Relaxed point defects in LiCu3P4Y8O8 (P-3m1)

Each is one defect in a periodic cell, named by the atoms that it adds and removes. Nearby atoms may have rearranged, and its site needn't be the most stable one. Unless it was free, the lattice is the bulk crystal's, which may come from another functional.

Y in place of one O atom (Cu18Li6O47P24Y49, charge +1, atomic moments summing to 1.8 μB), loosely relaxed in r2SCAN:
144
Lattice="11.6312 6.7153 0 0 13.4305 0 0 0 14.1028" pbc="T T T"
Y -0.001 6.687 0.094
O 4 4.397 0.802
O 5.848 7.825 0.833
O 9.65 7.821 0.821
O 1.96 7.861 0.801
O 7.633 11.113 0.806
O 0.002 11.255 0.818
O 1.981 14.533 0.819
O 5.783 14.541 0.834
O 9.671 14.574 0.8
O 3.861 11.195 0.986
O 7.771 17.911 0.987
Y 0.001 2.096 1.441
Y 5.84 5.6 1.426
Y 9.712 5.626 1.429
Y 3.882 8.92 1.425
Y 7.744 8.931 1.404
Y 1.923 12.34 1.429
Y 5.79 12.316 1.426
Y 3.887 15.647 1.405
Y 7.752 15.636 1.424
Y 2.253 5.561 1.559
Y -0.001 9.162 1.582
Y 9.38 12.275 1.562
Li -0.001 4.479 3.139
Li 3.867 11.187 3.241
Li 7.764 17.903 3.233
P 0.002 6.725 3.358
P 0.002 0.017 3.507
P 1.953 3.359 3.512
P 3.907 6.711 3.528
Cu 5.83 7.825 3.541
P 9.678 10.074 3.516
P 7.727 13.427 3.529
Cu 5.801 14.544 3.538
Cu 1.946 1.129 3.57
Cu 3.915 4.453 3.649
P 7.767 6.719 3.56
Cu 1.941 7.828 3.561
Cu 9.686 7.848 3.569
P 1.929 10.07 3.567
P 5.799 10.051 3.561
Cu 0.001 11.228 3.645
Cu 7.713 11.168 3.646
P 3.872 13.435 3.56
Cu 9.688 14.543 3.566
P 5.833 16.767 3.561
P 9.704 16.788 3.564
Y 0 2.257 5.626
Y 1.928 5.577 5.624
Y 5.848 5.585 5.644
Y 9.67 5.59 5.647
Y 7.746 8.938 5.641
Y -0.001 8.955 5.648
Y 3.883 8.963 5.643
Y 1.962 12.303 5.648
Y 5.786 12.302 5.646
Y 9.704 12.29 5.623
Y 3.885 15.651 5.641
Y 7.747 15.679 5.645
O 0.001 4.492 6.171
O 3.875 4.471 6.186
O 1.915 7.817 6.188
O 5.815 7.827 6.217
O 9.696 7.831 6.203
O 0 11.186 6.199
O 3.874 11.183 6.204
O 7.755 11.187 6.188
O 1.936 14.545 6.203
O 5.817 14.544 6.22
O 9.713 14.533 6.187
O 7.76 17.897 6.206
O -0.001 2.242 7.898
O 1.942 5.59 7.894
O 5.812 5.585 7.899
O 3.864 8.936 7.906
O 7.755 8.948 7.907
O 1.934 12.3 7.903
O 5.816 12.302 7.9
O 9.69 12.304 7.894
O 3.873 15.663 7.906
O 7.766 15.653 7.91
O 11.629 15.664 7.921
O 9.696 19.018 7.903
Y 3.881 4.449 8.461
Y 0 4.479 8.452
Y 7.751 4.475 8.475
Y 1.919 7.829 8.463
Y 5.838 7.831 8.472
Y 9.67 7.83 8.463
Y 3.88 11.189 8.475
Y 7.748 11.165 8.462
Y 1.959 14.544 8.463
Y 5.79 14.547 8.474
Y 9.709 14.542 8.463
Y 11.63 17.89 8.474
Cu 0 2.197 10.456
P 1.934 3.342 10.542
P 5.802 3.362 10.546
Cu 1.95 5.588 10.548
Cu 3.905 8.955 10.496
P 5.825 10.077 10.545
P 9.695 10.058 10.542
Cu 9.681 12.301 10.55
Cu 7.726 15.671 10.493
Cu 5.819 5.589 10.57
P 3.888 6.71 10.611
P 7.756 6.694 10.553
P 1.954 10.062 10.58
Cu 1.939 12.289 10.567
Cu 5.811 12.307 10.569
P 3.868 13.41 10.552
P 7.74 13.425 10.611
P 11.628 13.396 10.587
P 9.675 16.778 10.58
Cu 9.692 19.008 10.568
P 11.63 20.118 10.598
Li 0 8.921 10.896
Li 7.759 8.942 10.894
Li 3.872 15.656 10.899
Y 0.001 4.276 12.483
Y 2.131 7.912 12.589
Y 9.499 14.626 12.588
Y 3.866 4.503 12.679
Y 7.743 4.49 12.695
Y 5.821 7.816 12.68
Y 9.712 7.792 12.675
Y 3.888 11.206 12.694
Y 7.765 11.22 12.68
Y 1.916 14.506 12.675
Y 5.808 14.532 12.68
Y 11.63 17.901 12.686
O 7.767 8.941 13.112
O 3.862 15.655 13.11
O 0 8.88 13.164
O -0.001 2.195 13.308
O 5.849 5.593 13.269
O 3.966 9.016 13.286
O 1.96 12.288 13.272
O 5.782 12.308 13.271
O 9.746 12.262 13.349
O 7.663 15.732 13.287
O 9.672 19.007 13.274
O 1.884 5.549 13.35

Y in place of one O atom (Cu18Li6O47P24Y49, charge +3), relaxed in r2SCAN:
144
Lattice="11.6312 6.7153 0 0 13.4305 0 0 0 14.1028" pbc="T T T"
Y -0.001 6.727 0.306
O 3.983 4.402 0.785
O 5.835 7.819 0.827
O 9.654 7.831 0.82
O 1.919 7.852 0.788
O 7.653 11.12 0.787
O 0 11.271 0.808
O 1.977 14.542 0.82
O 5.798 14.534 0.826
O 9.715 14.569 0.789
O 3.857 11.188 0.967
O 7.775 17.902 0.967
Y 0.002 2.113 1.44
Y 5.851 5.592 1.416
Y 9.699 5.645 1.418
Y 3.879 8.919 1.416
Y 7.732 8.922 1.399
Y 5.783 12.306 1.415
Y 1.935 12.358 1.419
Y 3.9 15.635 1.4
Y 7.753 15.636 1.412
Y 2.285 5.481 1.609
Y 9.352 12.199 1.617
Y 11.627 15.992 1.645
Li 0.001 4.473 3.224
P 0 6.733 3.269
Li 3.862 11.183 3.273
Li 7.771 17.899 3.27
P 0.001 0.03 3.512
P 1.968 3.356 3.51
P 3.904 6.702 3.517
Cu 5.825 7.814 3.54
P 9.665 10.072 3.516
P 7.729 13.419 3.52
Cu 5.806 14.531 3.537
P 5.844 16.753 3.549
Cu 1.949 1.133 3.572
P 7.767 6.72 3.551
Cu 1.939 7.815 3.551
Cu 9.684 7.851 3.572
P 5.79 10.039 3.551
P 1.919 10.063 3.552
P 3.87 13.434 3.551
Cu 9.69 14.533 3.56
P 9.715 16.783 3.553
Cu 3.938 4.442 3.679
Cu 7.692 11.158 3.677
Cu 0.002 11.251 3.694
Y -0.001 2.25 5.639
Y 1.946 5.57 5.637
Y 7.74 8.929 5.649
Y 3.885 8.958 5.65
Y 9.686 12.283 5.637
Y 3.892 15.643 5.649
Y 5.856 5.583 5.651
Y 9.667 5.602 5.656
Y 0 8.962 5.657
Y 1.966 12.318 5.656
Y 5.777 12.3 5.652
Y 7.745 15.673 5.654
O 0.001 4.505 6.149
O 1.937 1.121 6.207
O 3.884 4.466 6.176
O 1.906 7.809 6.171
O 5.812 7.823 6.217
O 9.695 7.836 6.207
O 0 11.191 6.182
O 3.868 11.177 6.198
O 7.747 11.183 6.179
O 5.821 14.54 6.221
O 9.722 14.525 6.172
O 7.765 17.892 6.2
O -0.001 2.253 7.909
O 1.956 5.582 7.893
O 5.816 5.583 7.9
O 3.856 8.931 7.913
O 7.753 8.947 7.915
O 1.933 12.303 7.904
O 5.814 12.3 7.902
O 9.676 12.297 7.894
O 7.773 15.648 7.918
O 3.876 15.663 7.915
O 11.63 15.679 7.922
O 9.697 19.019 7.905
Y 0 4.488 8.444
Y 3.892 4.445 8.459
Y 7.751 4.476 8.475
Y 1.914 7.824 8.453
Y 5.838 7.828 8.474
Y 9.669 7.83 8.467
Y 0 11.19 8.467
Y 3.879 11.19 8.474
Y 7.737 11.16 8.46
Y 1.959 14.545 8.468
Y 5.789 14.544 8.476
Y 9.715 14.538 8.454
Cu 1.947 5.59 10.533
Cu 11.629 8.921 10.45
Cu 3.902 8.953 10.483
Cu 9.684 12.305 10.533
P 11.628 13.399 10.536
Cu 7.726 15.668 10.481
P 1.933 3.35 10.56
P 5.805 3.365 10.554
Cu 5.816 5.591 10.569
P 3.882 6.707 10.626
P 7.755 6.691 10.552
P 1.953 10.068 10.595
P 5.821 10.077 10.55
P 9.695 10.067 10.563
Cu 1.939 12.294 10.568
Cu 5.814 12.307 10.568
P 3.87 13.407 10.551
P 7.744 13.422 10.629
P 9.674 16.782 10.597
Cu 9.692 19.011 10.568
P 11.629 20.125 10.599
Li 0 8.924 10.803
Li 7.756 8.937 10.847
Li 3.873 15.652 10.849
Y 0 4.292 12.475
Y 2.118 7.926 12.545
Y 9.511 14.642 12.545
Y 3.875 4.488 12.659
Y 7.743 4.489 12.688
Y 5.819 7.816 12.674
Y 9.71 7.803 12.672
Y 3.886 11.203 12.689
Y 7.755 11.206 12.66
Y 1.918 14.516 12.673
Y 5.809 14.531 12.672
Y 11.629 17.917 12.664
O 7.762 8.944 13.121
O 3.867 15.658 13.12
O 0 8.804 13.183
O 0 2.229 13.307
O 5.84 5.587 13.264
O 3.931 8.993 13.278
O 1.956 12.293 13.267
O 5.791 12.301 13.265
O 7.698 15.708 13.278
O 9.673 19.011 13.267
O 1.764 5.593 13.396
O 9.87 12.309 13.394

Y in place of one O atom (Cu18Li6O47P24Y49, charge +5), loosely relaxed in r2SCAN:
144
Lattice="11.6312 6.7153 0 0 13.4305 0 0 0 14.1028" pbc="T T T"
O 2.01 7.679 0.617
O 9.624 14.394 0.616
O 4.021 4.426 0.829
O 5.828 7.834 0.829
O 9.654 7.798 0.847
O 7.611 11.143 0.829
O 0 11.293 0.833
O 1.978 14.51 0.846
O 5.806 14.549 0.829
O 3.864 11.187 0.985
O 7.766 17.905 0.985
Y 5.857 5.603 1.422
Y 9.691 5.617 1.423
Y 3.884 8.905 1.38
Y 7.739 8.932 1.414
Y 1.942 12.332 1.424
Y 5.772 12.318 1.423
Y 3.894 15.645 1.414
Y 7.749 15.622 1.38
Y 0.002 2.041 1.505
Y 11.628 15.935 1.592
Y 2.279 5.522 1.661
Y 9.354 12.235 1.666
P 0.002 6.671 3.056
Li 3.86 11.165 3.237
Li 7.77 17.882 3.234
P 1.937 3.356 3.423
P 9.696 10.073 3.428
P 0.001 0.011 3.53
P 3.906 6.718 3.547
Cu 5.828 7.818 3.537
P 1.908 10.025 3.532
Cu 5.803 14.536 3.534
P 9.724 16.742 3.527
Cu 1.954 1.13 3.577
P 7.766 6.712 3.567
Cu 1.898 7.784 3.555
Cu 9.679 7.849 3.577
P 5.799 10.043 3.571
P 3.872 13.425 3.564
P 7.728 13.433 3.552
Cu 9.733 14.499 3.558
P 5.833 16.757 3.569
Cu 3.92 4.44 3.681
Cu 0 11.228 3.654
Cu 7.708 11.156 3.681
Li 0.001 4.505 3.864
Y -0.001 2.197 5.649
Y 5.854 5.584 5.643
Y 9.652 5.599 5.635
Y 7.724 8.926 5.639
Y 3.908 8.978 5.627
Y 1.98 12.315 5.635
Y 5.777 12.301 5.644
Y 3.909 15.639 5.638
Y 7.725 15.694 5.628
Y 2.001 5.6 5.672
Y 0 8.988 5.693
Y 9.631 12.312 5.669
O 0.002 4.526 6.021
O 1.935 1.131 6.189
O 3.858 4.467 6.191
O 1.898 7.831 6.17
O 5.812 7.827 6.215
O 9.695 7.846 6.19
O 0 11.163 6.202
O 3.868 11.182 6.197
O 7.772 11.185 6.193
O 5.821 14.544 6.215
O 9.732 14.546 6.17
O 7.763 17.897 6.197
O -0.001 2.28 7.898
O 1.911 5.615 7.918
O 5.798 5.594 7.896
O 9.687 5.612 7.883
O 3.874 8.942 7.912
O 7.745 8.953 7.9
O 1.941 12.326 7.883
O 5.831 12.312 7.9
O 9.72 12.331 7.918
O 3.884 15.666 7.896
O 7.756 15.656 7.914
O 0 8.914 8.069
Y 2.001 7.831 8.432
Y 11.63 11.189 8.425
Y 9.631 14.545 8.431
Y 3.889 4.438 8.481
Y 7.729 4.509 8.464
Y 5.856 7.835 8.467
Y 9.641 7.838 8.452
Y 3.899 11.224 8.465
Y 7.742 11.156 8.482
Y 1.987 14.554 8.451
Y 5.773 14.554 8.468
Y 11.628 17.985 8.452
Li -0.001 8.94 10.162
Cu 0 2.194 10.339
Cu 3.933 9 10.434
Cu 7.701 15.716 10.426
P 1.94 3.371 10.49
P 5.779 3.389 10.548
P 7.735 6.709 10.544
P 5.849 10.111 10.549
P 9.691 10.088 10.49
P 3.886 13.424 10.544
Cu 1.915 5.625 10.616
Cu 5.78 5.618 10.584
Cu 9.681 5.619 10.554
P 1.956 10.12 10.564
Cu 1.945 12.328 10.553
Cu 5.849 12.342 10.579
Cu 9.714 12.337 10.629
P 9.674 16.839 10.563
P 11.629 20.137 10.58
P 3.85 6.741 10.656
P 7.778 13.457 10.665
Li 3.859 2.234 10.89
Li 7.769 8.951 10.879
P 11.627 13.443 10.945
Y 0.001 4.093 12.393
Y 2.126 8.159 12.435
Y 9.503 14.885 12.435
Y 3.847 4.463 12.729
Y 7.703 4.541 12.682
Y 5.812 7.841 12.675
Y 9.708 7.769 12.696
Y 7.774 11.176 12.726
Y 3.926 11.255 12.682
Y 1.921 14.479 12.696
Y 5.819 14.556 12.675
Y 11.629 17.917 12.672
O 3.848 2.235 13.128
O 7.78 8.95 13.127
O 5.813 5.612 13.261
O -0.001 8.961 13.345
O 3.967 9.073 13.26
O 1.966 12.281 13.264
O 5.814 12.326 13.264
O 7.662 15.792 13.262
O 9.662 19.001 13.264
O 0.002 2.127 13.362
O 1.537 5.068 13.7
O 10.113 11.771 13.718
Y -0.001 6.714 14.019

Y in place of one O atom (Cu18Li6O47P24Y49, charge -1, atomic moments summing to 1.6 μB), loosely relaxed in r2SCAN:
144
Lattice="11.6312 6.7153 0 0 13.4305 0 0 0 14.1028" pbc="T T T"
Y 0.003 6.716 0.014
O 3.994 4.359 0.803
O 5.9 7.846 0.847
O 9.672 7.81 0.818
O 1.857 7.9 0.822
O 7.631 11.023 0.813
O 0.002 11.246 0.833
O 1.96 14.521 0.816
O 9.824 14.613 0.831
O 5.685 14.588 0.854
O 7.778 4.504 1.019
O 3.846 11.196 1.018
Y 0.003 2.085 1.445
Y 3.844 2.224 1.395
Y 5.803 5.62 1.403
Y 9.713 5.623 1.436
Y 3.894 8.87 1.413
Y 7.773 8.914 1.395
Y 1.923 12.338 1.436
Y 5.865 12.362 1.38
Y 7.74 15.536 1.393
Y 2.292 5.616 1.52
Y 9.305 12.349 1.489
Y 0.009 9.188 1.618
Li 11.619 11.236 3.008
Li 3.893 11.189 3.103
Li 7.751 17.885 3.1
P 0.002 0.021 3.513
P 1.931 3.376 3.515
P 0.006 6.736 3.456
P 3.914 6.72 3.539
Cu 5.843 7.826 3.54
P 9.693 10.088 3.515
P 7.72 13.436 3.54
Cu 5.788 14.55 3.533
Cu 1.944 1.139 3.579
Cu 3.901 4.459 3.635
P 7.773 6.703 3.582
Cu 1.952 7.843 3.571
Cu 9.684 7.853 3.579
P 1.947 10.086 3.583
P 5.804 10.055 3.59
Cu 7.723 11.174 3.62
P 3.865 13.427 3.581
Cu 9.682 14.553 3.563
P 5.828 16.775 3.586
P 9.698 16.801 3.579
Cu 0.006 11.232 3.674
Y 1.915 5.582 5.619
Y 5.851 5.579 5.64
Y 9.661 5.585 5.647
Y 7.747 8.946 5.629
Y 3.895 8.97 5.648
Y 11.63 8.982 5.623
Y 1.974 12.3 5.649
Y 5.786 12.298 5.638
Y 9.714 12.295 5.615
Y 3.886 15.657 5.631
Y 7.739 15.683 5.648
Y 11.63 15.657 5.644
O 0.001 4.482 6.19
O 3.87 4.474 6.19
O 1.93 7.824 6.199
O 5.819 7.826 6.222
O 9.699 7.831 6.201
O 0 11.185 6.198
O 3.875 11.182 6.223
O 7.76 11.191 6.194
O 1.932 14.545 6.202
O 5.814 14.545 6.223
O 9.699 14.54 6.2
O 7.76 17.895 6.224
O 0.001 2.236 7.903
O 3.869 2.233 7.89
O 1.941 5.59 7.893
O 5.813 5.587 7.896
O 3.868 8.934 7.912
O 7.761 8.949 7.889
O 1.932 12.295 7.903
O 5.817 12.305 7.893
O 9.692 12.307 7.89
O 7.76 15.651 7.913
O 11.629 15.659 7.906
O 9.697 19.015 7.902
Y 3.886 4.444 8.459
Y 1.912 7.829 8.469
Y 5.85 7.837 8.475
Y 9.662 7.83 8.459
Y 3.885 11.187 8.483
Y 7.744 11.162 8.46
Y 11.629 11.198 8.456
Y 1.968 14.54 8.459
Y 5.782 14.549 8.478
Y 9.712 14.542 8.472
Y 7.747 17.9 8.484
Y 11.627 17.873 8.475
Cu 0.005 2.185 10.422
P 1.947 3.328 10.525
P 5.798 3.361 10.526
P 7.762 6.709 10.535
Cu 3.907 8.954 10.486
P 9.692 10.046 10.521
P 5.828 10.075 10.519
P 3.857 13.415 10.532
Cu 7.723 15.669 10.495
Cu 1.955 5.579 10.551
Cu 5.832 5.589 10.57
P 3.896 6.704 10.599
P 1.938 10.039 10.57
Cu 1.936 12.271 10.554
Cu 5.796 12.305 10.577
Cu 9.676 12.293 10.56
P 7.73 13.417 10.596
P 11.629 13.386 10.567
P 9.684 16.761 10.568
Cu 9.689 18.998 10.555
P 11.629 20.107 10.589
Li 7.752 8.962 11.021
Li 3.891 15.655 11.02
Li 11.616 15.595 11.078
Y 0.006 4.222 12.447
Y 2.212 7.888 12.595
Y 9.383 14.568 12.629
Y 7.764 4.51 12.707
Y 3.873 4.554 12.7
Y 5.795 7.799 12.709
Y 9.714 7.78 12.671
Y 3.852 11.203 12.708
Y 7.748 11.323 12.717
Y 1.916 14.494 12.671
Y 5.876 14.496 12.729
Y 11.629 17.889 12.689
O 3.839 2.223 13.085
O 0.012 8.884 13.13
O 7.783 8.916 13.086
O 1.797 5.525 13.324
O 5.897 5.576 13.263
O 11.629 8.887 13.3
O 3.984 9.062 13.295
O 9.88 12.224 13.328
O 1.936 12.288 13.279
O 5.687 12.265 13.252
O 7.644 15.832 13.293
O 9.695 19.005 13.28

Y in place of one O atom (Cu18Li6O47P24Y49, charge -3, atomic moments summing to 1.8 μB), loosely relaxed in r2SCAN:
144
Lattice="11.6312 6.7153 0 0 13.4305 0 0 0 14.1028" pbc="T T T"
Y 0 6.703 0.04
O 4.019 4.301 0.809
O 9.679 7.803 0.821
O 1.847 7.911 0.84
O 7.615 11.018 0.813
O 1.946 14.516 0.819
O 9.783 14.632 0.842
O 11.628 17.977 0.827
O 5.962 7.871 0.863
O 5.673 14.591 0.862
O 7.793 4.503 1.02
O 3.842 11.224 1.019
Y 0.003 2.079 1.446
Y 9.712 5.619 1.435
Y 5.763 5.651 1.373
Y 3.901 8.812 1.391
Y 7.795 8.922 1.388
Y 1.917 12.331 1.437
Y 5.871 12.37 1.372
Y 7.726 15.531 1.39
Y 3.832 15.638 1.386
Y 2.352 5.655 1.463
Y 9.275 12.377 1.467
Y 0.001 9.163 1.572
Li -0.001 4.535 2.941
Li 3.895 11.176 3.069
Li 7.737 17.891 3.072
P 0.002 0.014 3.523
P 1.928 3.378 3.521
P 0.001 6.734 3.48
Cu 5.848 7.83 3.533
P 9.704 10.093 3.518
Cu 5.781 14.548 3.536
Cu 1.943 1.137 3.583
Cu 3.899 4.458 3.622
P 3.917 6.72 3.552
P 7.775 6.703 3.595
Cu 1.95 7.841 3.556
Cu 9.687 7.855 3.584
P 1.947 10.085 3.591
P 5.805 10.059 3.605
Cu 7.729 11.174 3.618
P 3.861 13.419 3.595
P 7.716 13.437 3.559
Cu 9.679 14.558 3.555
P 5.827 16.774 3.601
P 9.688 16.804 3.595
Cu 0.002 11.219 3.65
Y 0.001 2.273 5.62
Y 1.914 5.581 5.612
Y 5.847 5.583 5.637
Y 9.66 5.578 5.646
Y 0 8.945 5.64
Y 7.747 8.944 5.629
Y 3.887 8.968 5.643
Y 1.975 12.293 5.648
Y 5.786 12.3 5.637
Y 9.716 12.295 5.611
Y 3.882 15.659 5.63
Y 7.744 15.683 5.645
O 1.929 1.114 6.205
O 0.001 4.483 6.192
O 3.871 4.474 6.195
O 1.928 7.824 6.205
O 5.817 7.829 6.227
O 9.703 7.83 6.201
O 0.003 11.185 6.208
O 3.876 11.182 6.228
O 7.76 11.188 6.197
O 5.813 14.549 6.228
O 9.703 14.54 6.207
O 7.757 17.898 6.228
O 0.001 2.236 7.894
O 3.867 2.234 7.885
O 1.937 5.588 7.885
O 5.814 5.586 7.891
O 0 8.944 7.905
O 3.864 8.937 7.907
O 7.759 8.945 7.884
O 1.931 12.295 7.903
O 5.818 12.306 7.889
O 9.692 12.305 7.885
O 7.764 15.651 7.911
O 9.699 19.014 7.901
Y 3.883 4.448 8.463
Y 1.916 7.826 8.475
Y 5.844 7.837 8.478
Y 9.663 7.834 8.46
Y -0.001 11.155 8.479
Y 3.886 11.186 8.486
Y 7.748 11.161 8.464
Y 11.629 11.195 8.459
Y 1.967 14.547 8.463
Y 9.715 14.542 8.475
Y 5.781 14.551 8.479
Y 7.748 17.902 8.485
Cu -0.001 2.196 10.441
P 1.945 3.329 10.511
P 5.802 3.358 10.511
P 7.768 6.711 10.52
Cu 3.905 8.955 10.505
P 9.682 10.045 10.511
P 5.827 10.075 10.503
P 3.856 13.425 10.52
P 11.626 13.385 10.549
Cu 7.729 15.67 10.497
Cu 1.953 5.578 10.561
Cu 5.84 5.588 10.574
P 3.9 6.703 10.58
P 1.936 10.038 10.569
Cu 1.938 12.275 10.554
Cu 5.792 12.306 10.579
Cu 9.676 12.29 10.56
P -0.001 13.397 10.581
P 7.728 13.418 10.581
P 9.695 16.754 10.569
Cu 9.695 18.995 10.556
Li 7.737 8.958 11.05
Li 0.001 8.864 11.104
Li 3.892 15.672 11.051
Y -0.001 4.252 12.502
Y 7.791 4.502 12.71
Y 3.892 4.616 12.72
Y 2.265 7.824 12.654
Y 5.745 7.767 12.738
Y 9.714 7.788 12.67
Y 0 11.165 12.693
Y 3.84 11.219 12.718
Y 7.744 11.329 12.721
Y 1.91 14.503 12.672
Y 5.881 14.489 12.735
Y 9.37 14.543 12.652
O -0.001 8.898 13.143
O 7.797 8.916 13.084
O 3.832 15.624 13.083
O 5.963 5.55 13.244
O 5.674 12.267 13.241
O 1.798 5.502 13.295
O 11.626 8.884 13.303
O 3.989 9.118 13.292
O 9.828 12.207 13.315
O 1.925 12.298 13.275
O 7.641 15.833 13.292
O 9.701 19.014 13.273

Y in place of one O atom (Cu18Li6O47P24Y49, charge +2, atomic moments summing to 0.9 μB), relaxed in r2SCAN:
144
Lattice="11.6312 6.7153 0 0 13.4305 0 0 0 14.1028" pbc="T T T"
Y 11.63 13.41 0.148
O 3.989 4.399 0.803
O 1.945 7.844 0.781
O 5.843 7.825 0.831
O 9.653 7.821 0.822
O 7.646 11.115 0.804
O 0.002 11.244 0.807
O 1.978 14.534 0.82
O 5.789 14.541 0.831
O 9.686 14.556 0.776
O 3.859 11.191 0.983
O 7.774 17.905 0.984
Y 0.002 2.103 1.442
Y 5.847 5.598 1.426
Y 9.712 5.626 1.426
Y 3.88 8.917 1.424
Y 7.742 8.925 1.404
Y 1.923 12.34 1.426
Y 5.785 12.314 1.424
Y 3.889 15.64 1.405
Y 7.754 15.633 1.422
Y 2.279 5.527 1.592
Y 0.001 9.175 1.602
Y 9.358 12.243 1.594
Li 0 4.476 3.146
Li 3.864 11.185 3.242
Li 7.768 17.9 3.235
P 0.002 6.725 3.323
P 0.002 0.017 3.501
P 1.958 3.357 3.51
P 3.908 6.707 3.518
Cu 5.828 7.822 3.543
P 9.674 10.072 3.513
P 7.726 13.423 3.52
Cu 5.804 14.54 3.538
Cu 1.946 1.129 3.57
P 7.766 6.718 3.558
Cu 1.941 7.821 3.566
Cu 9.686 7.847 3.569
P 5.794 10.047 3.56
P 1.929 10.065 3.569
Cu 0.001 11.23 3.649
P 3.873 13.434 3.556
Cu 9.689 14.536 3.571
P 5.838 16.762 3.559
P 9.705 16.782 3.567
Cu 3.924 4.448 3.668
Cu 7.705 11.163 3.661
Y 0 2.253 5.63
Y 1.931 5.572 5.63
Y 5.852 5.585 5.648
Y 9.67 5.591 5.649
Y 7.745 8.932 5.642
Y 0 8.963 5.648
Y 3.882 8.965 5.648
Y 5.782 12.301 5.649
Y 9.701 12.285 5.629
Y 3.887 15.645 5.642
Y 1.963 12.305 5.65
Y 7.749 15.679 5.65
O 0.001 4.494 6.167
O 3.876 4.469 6.178
O 1.912 7.812 6.179
O 5.812 7.827 6.216
O 9.697 7.831 6.202
O 0 11.19 6.198
O 3.874 11.182 6.206
O 7.754 11.185 6.182
O 1.935 14.545 6.202
O 5.821 14.544 6.22
O 9.717 14.527 6.179
O 7.759 17.896 6.208
O -0.001 2.244 7.901
O 1.947 5.588 7.897
O 5.811 5.587 7.9
O 3.858 8.934 7.915
O 7.756 8.946 7.907
O 1.934 12.301 7.906
O 5.818 12.304 7.902
O 9.684 12.302 7.897
O 3.873 15.663 7.905
O 7.772 15.651 7.921
O 11.63 15.67 7.92
O 9.695 19.018 7.906
Y 3.885 4.445 8.457
Y -0.001 4.479 8.452
Y 7.749 4.48 8.475
Y 1.913 7.826 8.456
Y 5.841 7.832 8.47
Y 9.672 7.831 8.463
Y -0.001 11.182 8.471
Y 3.881 11.193 8.475
Y 7.744 11.159 8.459
Y 1.957 14.546 8.464
Y 5.785 14.548 8.472
Y 9.717 14.54 8.456
Cu -0.001 2.202 10.461
P 1.933 3.348 10.548
P 5.8 3.366 10.546
Cu 1.95 5.591 10.538
Cu 3.908 8.959 10.477
P 5.827 10.079 10.543
P 9.695 10.065 10.549
Cu 9.68 12.305 10.542
Cu 7.721 15.673 10.47
Cu 5.817 5.591 10.57
P 3.888 6.711 10.624
P 7.754 6.696 10.555
P 1.954 10.066 10.59
Cu 1.939 12.292 10.566
Cu 5.812 12.308 10.568
P 3.869 13.411 10.552
P 7.738 13.426 10.628
P 11.628 13.397 10.57
P 9.673 16.78 10.592
Cu 9.691 19.01 10.566
P 11.629 20.121 10.603
Li 0 8.917 10.885
Li 7.76 8.943 10.893
Li 3.87 15.657 10.897
Y -0.001 4.292 12.489
Y 2.154 7.929 12.554
Y 9.472 14.647 12.552
Y 3.866 4.504 12.675
Y 7.74 4.496 12.693
Y 5.824 7.818 12.68
Y 9.714 7.797 12.676
Y 3.89 11.211 12.694
Y 7.762 11.22 12.676
Y 1.913 14.51 12.677
Y 5.804 14.534 12.678
Y 11.629 17.909 12.679
O 3.861 2.23 13.113
O 7.767 8.946 13.115
O 11.63 15.543 13.152
O -0.001 2.213 13.31
O 5.844 5.592 13.272
O 3.953 9.017 13.282
O 1.958 12.289 13.271
O 5.786 12.307 13.273
O 7.674 15.732 13.281
O 9.673 19.007 13.272
O 1.848 5.586 13.375
O 9.783 12.297 13.373
